Relaxed structures: Fm-3m Al(111) on P63/mmc Pt2B(0001)

1 cell of Al(111) on 1 of Pt2B(0001), with [1-10] along [11-20]; the film is strained by +3.9% and +3.9% in the plane and −2.9% along its normal. The learned potential PET-MAD placed the film on the substrate, for up to three pairs of terminations. DFT then relaxed up to 6 Å on each side of the interface, with the rest of the substrate held and the rest of the film rigid, and the same atoms of each slab alone.

The interface (Al6B3Pt6), relaxed in r2SCAN+rVV10:
15
Lattice="2.9233 0 0 -1.4616 2.5316 0 0 0 40.32" pbc="T T F"
Pt 0.002 1.683 7.041
B 1.467 0.843 8.383
Pt 0.004 1.691 9.836
Pt 1.462 0.844 12.21
B 0 1.688 13.597
Pt 1.462 0.844 14.983
Pt 0.057 1.666 17.37
B 1.507 0.829 18.64
Pt 0.039 1.675 20.14
Al 1.492 0.836 22.147
Al -1.427 2.52 24.364
Al 0.036 1.676 26.617
Al 1.498 0.832 28.847
Al -1.424 2.517 31.07
Al 0.034 1.67 33.332

The strained slab of Fm-3m Al(111) alone (Al6), relaxed in r2SCAN+rVV10:
6
Lattice="2.9233 0 0 -1.4616 2.5316 0 0 0 25.6" pbc="T T F"
Al 1.471 0.848 7.2
Al 0.012 0.002 9.463
Al 0.011 1.689 11.685
Al 1.472 0.845 13.915
Al -1.45 2.531 16.138
Al 0.008 1.684 18.4
